Relaxed surfaces of WRu6Al5 (Cmmm)

Miller indices refer to the conventional cell with roughly a = 4.3 Å, b = 12.8 Å, c = 6.1 Å. A slab's termination, or an adsorbate's site, needn't be the most stable one. Unless it was free, the lattice is the bulk crystal's, which may come from another functional.

A (010) slab (10 Al, 12 Ru and 2 W atoms), relaxed in RPBE:
24
Lattice="4.3021 0 0 0 6.0875 0 0 0 25.4803" pbc="T T F"
Al 0 0 7.369
Ru 2.151 1.526 7.427
Al 0 3.044 7.423
Ru 2.151 4.561 7.427
W 2.151 0 9.486
Ru 0 1.523 9.544
Al 2.151 3.044 9.535
Ru 0 4.564 9.544
Al 0 0 11.679
Ru 2.151 1.524 11.672
Al 0 3.044 11.663
Ru 2.151 4.564 11.672
Al 2.151 0 13.801
Ru 0 1.524 13.809
Al 2.151 3.044 13.817
Ru 0 4.564 13.809
Ru 2.151 1.523 15.936
Al 0 3.044 15.945
Ru 2.151 4.564 15.936
W 0 0 15.994
Al 2.151 0 18.111
Ru 0 1.526 18.053
Al 2.151 3.044 18.057
Ru 0 4.561 18.053

A (010) slab with C added as an adsorbate (20 Al, 1 C, 24 Ru and 4 W atoms), relaxed in RPBE with the first 32 atoms held:
49
Lattice="4.3021 6.0875 0 -4.3021 6.0875 0 0 0 25.4803" pbc="T T F"
Al 0 0 6.119
Al 0 6.087 6.119
Al 0 3.044 6.173
Ru -2.151 4.561 6.177
Ru 2.151 4.561 6.177
Ru -2.151 7.614 6.177
Ru 2.151 7.614 6.177
Al 0 9.131 6.173
W -2.151 6.087 8.236
W 2.151 6.087 8.236
Ru 0 1.523 8.294
Al -2.151 3.044 8.285
Al 2.151 3.044 8.285
Ru 0 4.564 8.294
Ru 0 7.611 8.294
Ru 0 10.652 8.294
Al 0 0 10.429
Al 0 3.044 10.413
Ru -2.151 4.564 10.422
Ru 2.151 4.564 10.422
Al 0 6.087 10.429
Ru -2.151 7.611 10.422
Ru 2.151 7.611 10.422
Al 0 9.131 10.413
Ru 0 1.524 12.559
Al -2.151 3.044 12.567
Al 2.151 3.044 12.567
Ru 0 4.564 12.559
Al -2.151 6.087 12.551
Al 2.151 6.087 12.551
Ru 0 7.611 12.559
Ru 0 10.651 12.559
W 0 0 14.638
Al 0 3.081 14.657
Ru -2.178 4.565 14.72
Ru 2.179 4.565 14.719
W 0 6.088 14.743
Ru -2.178 7.61 14.72
Ru 2.179 7.61 14.719
Al 0 9.094 14.657
Ru 0 4.541 16.805
Ru 0 7.634 16.805
Ru 0.001 1.507 16.892
Al -2.151 3.044 16.879
Al 2.151 3.044 16.879
Al -2.103 6.087 16.874
Al 2.104 6.087 16.873
Ru 0.001 10.668 16.891
C -4.291 6.087 17.988

A (010) slab with H added as an adsorbate (20 Al, 1 H, 24 Ru and 4 W atoms), relaxed in RPBE with the first 32 atoms held:
49
Lattice="4.3021 6.0875 0 -4.3021 6.0875 0 0 0 25.4803" pbc="T T F"
Al 0 0 6.119
Al 0 6.087 6.119
Al 0 3.044 6.173
Ru -2.151 4.561 6.177
Ru 2.151 4.561 6.177
Ru -2.151 7.614 6.177
Ru 2.151 7.614 6.177
Al 0 9.131 6.173
W -2.151 6.087 8.236
W 2.151 6.087 8.236
Ru 0 1.523 8.294
Al -2.151 3.044 8.285
Al 2.151 3.044 8.285
Ru 0 4.564 8.294
Ru 0 7.611 8.294
Ru 0 10.652 8.294
Al 0 0 10.429
Al 0 3.044 10.413
Ru -2.151 4.564 10.422
Ru 2.151 4.564 10.422
Al 0 6.087 10.429
Ru -2.151 7.611 10.422
Ru 2.151 7.611 10.422
Al 0 9.131 10.413
Ru 0 1.524 12.559
Al -2.151 3.044 12.567
Al 2.151 3.044 12.567
Ru 0 4.564 12.559
Al -2.151 6.087 12.551
Al 2.151 6.087 12.551
Ru 0 7.611 12.559
Ru 0 10.651 12.559
Al 0 3.041 14.682
Ru -2.156 4.565 14.693
Ru 2.155 4.563 14.691
W 0.005 6.087 14.723
W 4.301 6.087 14.716
Ru -2.156 7.61 14.693
Ru 2.155 7.612 14.691
Al 0 9.134 14.682
Ru 0.004 1.5 16.85
Al -2.145 3.045 16.817
Ru 0.003 4.529 16.792
Al -2.101 6.087 16.837
Al 2.121 6.087 16.844
Ru 0.003 7.646 16.792
Al -2.145 9.13 16.817
Ru 0.004 10.675 16.85
H -3.913 6.087 17.821

A (010) slab with H added as an adsorbate (20 Al, 1 H, 24 Ru and 4 W atoms), relaxed in RPBE with the first 32 atoms held:
49
Lattice="4.3021 6.0875 0 -4.3021 6.0875 0 0 0 25.4803" pbc="T T F"
Al 0 0 6.119
Al 0 6.087 6.119
Al 0 3.044 6.173
Ru -2.151 4.561 6.177
Ru 2.151 4.561 6.177
Ru -2.151 7.614 6.177
Ru 2.151 7.614 6.177
Al 0 9.131 6.173
W -2.151 6.087 8.236
W 2.151 6.087 8.236
Ru 0 1.523 8.294
Al -2.151 3.044 8.285
Al 2.151 3.044 8.285
Ru 0 4.564 8.294
Ru 0 7.611 8.294
Ru 0 10.652 8.294
Al 0 0 10.429
Al 0 3.044 10.413
Ru -2.151 4.564 10.422
Ru 2.151 4.564 10.422
Al 0 6.087 10.429
Ru -2.151 7.611 10.422
Ru 2.151 7.611 10.422
Al 0 9.131 10.413
Ru 0 1.524 12.559
Al -2.151 3.044 12.567
Al 2.151 3.044 12.567
Ru 0 4.564 12.559
Al -2.151 6.087 12.551
Al 2.151 6.087 12.551
Ru 0 7.611 12.559
Ru 0 10.651 12.559
Al 0 3.044 14.689
Ru -2.157 4.559 14.695
Ru 2.161 4.564 14.681
W 4.292 6.096 14.728
Ru -2.15 7.607 14.688
Ru 2.148 7.615 14.698
Al -0.009 9.125 14.698
W 0.001 6.085 14.75
Ru 0 1.524 16.796
Al -2.151 3.052 16.833
Ru 0.04 4.542 16.791
Ru -0.009 7.577 16.802
Al -2.137 9.113 16.81
Ru 0.011 10.578 16.831
Al -2.164 6.057 16.861
Al 2.189 6.071 16.866
H 1.084 10.152 18.094

A (010) slab with O added as an adsorbate (20 Al, 1 O, 24 Ru and 4 W atoms), relaxed in RPBE with the first 32 atoms held:
49
Lattice="4.3021 6.0875 0 -4.3021 6.0875 0 0 0 25.4803" pbc="T T F"
Al 0 0 6.119
Al 0 6.087 6.119
Al 0 3.044 6.173
Ru -2.151 4.561 6.177
Ru 2.151 4.561 6.177
Ru -2.151 7.614 6.177
Ru 2.151 7.614 6.177
Al 0 9.131 6.173
W -2.151 6.087 8.236
W 2.151 6.087 8.236
Ru 0 1.523 8.294
Al -2.151 3.044 8.285
Al 2.151 3.044 8.285
Ru 0 4.564 8.294
Ru 0 7.611 8.294
Ru 0 10.652 8.294
Al 0 0 10.429
Al 0 3.044 10.413
Ru -2.151 4.564 10.422
Ru 2.151 4.564 10.422
Al 0 6.087 10.429
Ru -2.151 7.611 10.422
Ru 2.151 7.611 10.422
Al 0 9.131 10.413
Ru 0 1.524 12.559
Al -2.151 3.044 12.567
Al 2.151 3.044 12.567
Ru 0 4.564 12.559
Al -2.151 6.087 12.551
Al 2.151 6.087 12.551
Ru 0 7.611 12.559
Ru 0 10.651 12.559
Al 0.01 3.044 14.682
Ru -2.151 4.557 14.683
Ru 2.151 4.566 14.696
W 0.006 6.087 14.737
W 4.296 6.087 14.737
Ru -2.151 7.592 14.696
Ru 2.15 7.615 14.695
Al -0.01 9.131 14.681
Ru -0.001 1.535 16.79
Al 2.149 3.06 16.788
Ru 0.011 4.562 16.771
Ru -0.001 7.625 16.789
Ru -0.015 10.65 16.771
Al -2.152 6.132 16.946
Al 2.149 6.072 16.866
Al 2.15 9.094 16.878
O -2.146 4.541 17.905

A (010) slab with O added as an adsorbate (20 Al, 1 O, 24 Ru and 4 W atoms), relaxed in RPBE with the first 32 atoms held:
49
Lattice="4.3021 6.0875 0 -4.3021 6.0875 0 0 0 25.4803" pbc="T T F"
Al 0 0 6.119
Al 0 6.087 6.119
Al 0 3.044 6.173
Ru -2.151 4.561 6.177
Ru 2.151 4.561 6.177
Ru -2.151 7.614 6.177
Ru 2.151 7.614 6.177
Al 0 9.131 6.173
W -2.151 6.087 8.236
W 2.151 6.087 8.236
Ru 0 1.523 8.294
Al -2.151 3.044 8.285
Al 2.151 3.044 8.285
Ru 0 4.564 8.294
Ru 0 7.611 8.294
Ru 0 10.652 8.294
Al 0 0 10.429
Al 0 3.044 10.413
Ru -2.151 4.564 10.422
Ru 2.151 4.564 10.422
Al 0 6.087 10.429
Ru -2.151 7.611 10.422
Ru 2.151 7.611 10.422
Al 0 9.131 10.413
Ru 0 1.524 12.559
Al -2.151 3.044 12.567
Al 2.151 3.044 12.567
Ru 0 4.564 12.559
Al -2.151 6.087 12.551
Al 2.151 6.087 12.551
Ru 0 7.611 12.559
Ru 0 10.651 12.559
Al -0.012 3.044 14.671
Ru 2.133 4.548 14.728
Ru -2.135 4.575 14.69
W -4.299 6.09 14.701
W 0.003 6.085 14.701
Ru -2.169 7.627 14.728
Ru 2.167 7.6 14.69
Al 0.005 9.131 14.689
Ru -0.084 1.583 16.85
Ru -0.084 4.504 16.85
Al -2.153 6.103 16.847
Al 2.149 6.072 16.847
Ru 0.021 7.543 16.791
Al 2.039 9.131 16.779
Ru 0.021 10.719 16.791
Al -1.941 9.131 16.876
O 0.897 3.044 17.919

A (010) slab with S added as an adsorbate (20 Al, 24 Ru, 1 S and 4 W atoms), relaxed in RPBE with the first 32 atoms held:
49
Lattice="4.3021 6.0875 0 -4.3021 6.0875 0 0 0 25.4803" pbc="T T F"
Al 0 0 6.119
Al 0 6.087 6.119
Al 0 3.044 6.173
Ru -2.151 4.561 6.177
Ru 2.151 4.561 6.177
Ru -2.151 7.614 6.177
Ru 2.151 7.614 6.177
Al 0 9.131 6.173
W -2.151 6.087 8.236
W 2.151 6.087 8.236
Ru 0 1.523 8.294
Al -2.151 3.044 8.285
Al 2.151 3.044 8.285
Ru 0 4.564 8.294
Ru 0 7.611 8.294
Ru 0 10.652 8.294
Al 0 0 10.429
Al 0 3.044 10.413
Ru -2.151 4.564 10.422
Ru 2.151 4.564 10.422
Al 0 6.087 10.429
Ru -2.151 7.611 10.422
Ru 2.151 7.611 10.422
Al 0 9.131 10.413
Ru 0 1.524 12.559
Al -2.151 3.044 12.567
Al 2.151 3.044 12.567
Ru 0 4.564 12.559
Al -2.151 6.087 12.551
Al 2.151 6.087 12.551
Ru 0 7.611 12.559
Ru 0 10.651 12.559
Al -0.012 3.054 14.659
Ru -2.182 4.572 14.731
Ru 2.164 4.559 14.688
W 0.013 6.087 14.713
W 4.294 6.087 14.7
Ru -2.182 7.603 14.731
Ru 2.164 7.616 14.688
Al -0.012 9.121 14.659
Al -2.131 3.032 16.834
Ru 0.038 4.517 16.774
Al 2.109 6.087 16.844
Ru 0.038 7.658 16.774
Al -2.131 9.143 16.834
Ru -0.029 1.515 16.884
Al -2.018 6.087 16.88
Ru -0.029 10.66 16.884
S -3.673 6.087 18.545

A (010) slab with S added as an adsorbate (20 Al, 24 Ru, 1 S and 4 W atoms), relaxed in RPBE with the first 32 atoms held:
49
Lattice="4.3021 6.0875 0 -4.3021 6.0875 0 0 0 25.4803" pbc="T T F"
Al 0 0 6.119
Al 0 6.087 6.119
Al 0 3.044 6.173
Ru -2.151 4.561 6.177
Ru 2.151 4.561 6.177
Ru -2.151 7.614 6.177
Ru 2.151 7.614 6.177
Al 0 9.131 6.173
W -2.151 6.087 8.236
W 2.151 6.087 8.236
Ru 0 1.523 8.294
Al -2.151 3.044 8.285
Al 2.151 3.044 8.285
Ru 0 4.564 8.294
Ru 0 7.611 8.294
Ru 0 10.652 8.294
Al 0 0 10.429
Al 0 3.044 10.413
Ru -2.151 4.564 10.422
Ru 2.151 4.564 10.422
Al 0 6.087 10.429
Ru -2.151 7.611 10.422
Ru 2.151 7.611 10.422
Al 0 9.131 10.413
Ru 0 1.524 12.559
Al -2.151 3.044 12.567
Al 2.151 3.044 12.567
Ru 0 4.564 12.559
Al -2.151 6.087 12.551
Al 2.151 6.087 12.551
Ru 0 7.611 12.559
Ru 0 10.651 12.559
W 0 0 14.678
Al 0 3.062 14.664
Ru -2.176 4.562 14.709
Ru 2.176 4.562 14.709
W 0 6.087 14.716
Ru -2.176 7.613 14.709
Ru 2.176 7.613 14.709
Al 0 9.113 14.664
Al -2.151 3.044 16.838
Al 2.151 3.044 16.838
Ru 0 4.546 16.785
Ru 0 7.63 16.785
Ru 0 1.517 16.899
Al -2.107 6.088 16.857
Al 2.107 6.088 16.857
Ru 0 10.658 16.898
S 0 0 18.606

A (010) slab with S added as an adsorbate (20 Al, 24 Ru, 1 S and 4 W atoms), relaxed in RPBE with the first 32 atoms held:
49
Lattice="4.3021 6.0875 0 -4.3021 6.0875 0 0 0 25.4803" pbc="T T F"
Al 0 0 6.119
Al 0 6.087 6.119
Al 0 3.044 6.173
Ru -2.151 4.561 6.177
Ru 2.151 4.561 6.177
Ru -2.151 7.614 6.177
Ru 2.151 7.614 6.177
Al 0 9.131 6.173
W -2.151 6.087 8.236
W 2.151 6.087 8.236
Ru 0 1.523 8.294
Al -2.151 3.044 8.285
Al 2.151 3.044 8.285
Ru 0 4.564 8.294
Ru 0 7.611 8.294
Ru 0 10.652 8.294
Al 0 0 10.429
Al 0 3.044 10.413
Ru -2.151 4.564 10.422
Ru 2.151 4.564 10.422
Al 0 6.087 10.429
Ru -2.151 7.611 10.422
Ru 2.151 7.611 10.422
Al 0 9.131 10.413
Ru 0 1.524 12.559
Al -2.151 3.044 12.567
Al 2.151 3.044 12.567
Ru 0 4.564 12.559
Al -2.151 6.087 12.551
Al 2.151 6.087 12.551
Ru 0 7.611 12.559
Ru 0 10.651 12.559
Al 0.004 3.052 14.688
Ru -2.151 4.561 14.705
Ru 2.151 4.561 14.707
W 0.004 6.083 14.735
W 4.299 6.083 14.735
Ru -2.151 7.62 14.68
Ru 2.151 7.591 14.678
Al -0.004 9.139 14.688
Ru -0.008 1.532 16.773
Al 2.151 3.072 16.804
Ru -0.05 4.557 16.832
Al -2.151 6.214 16.829
Ru 0.008 7.62 16.773
Al 2.151 9.015 16.778
Ru 0.05 10.644 16.832
Al 2.151 6.048 16.863
S -2.151 4.529 18.438
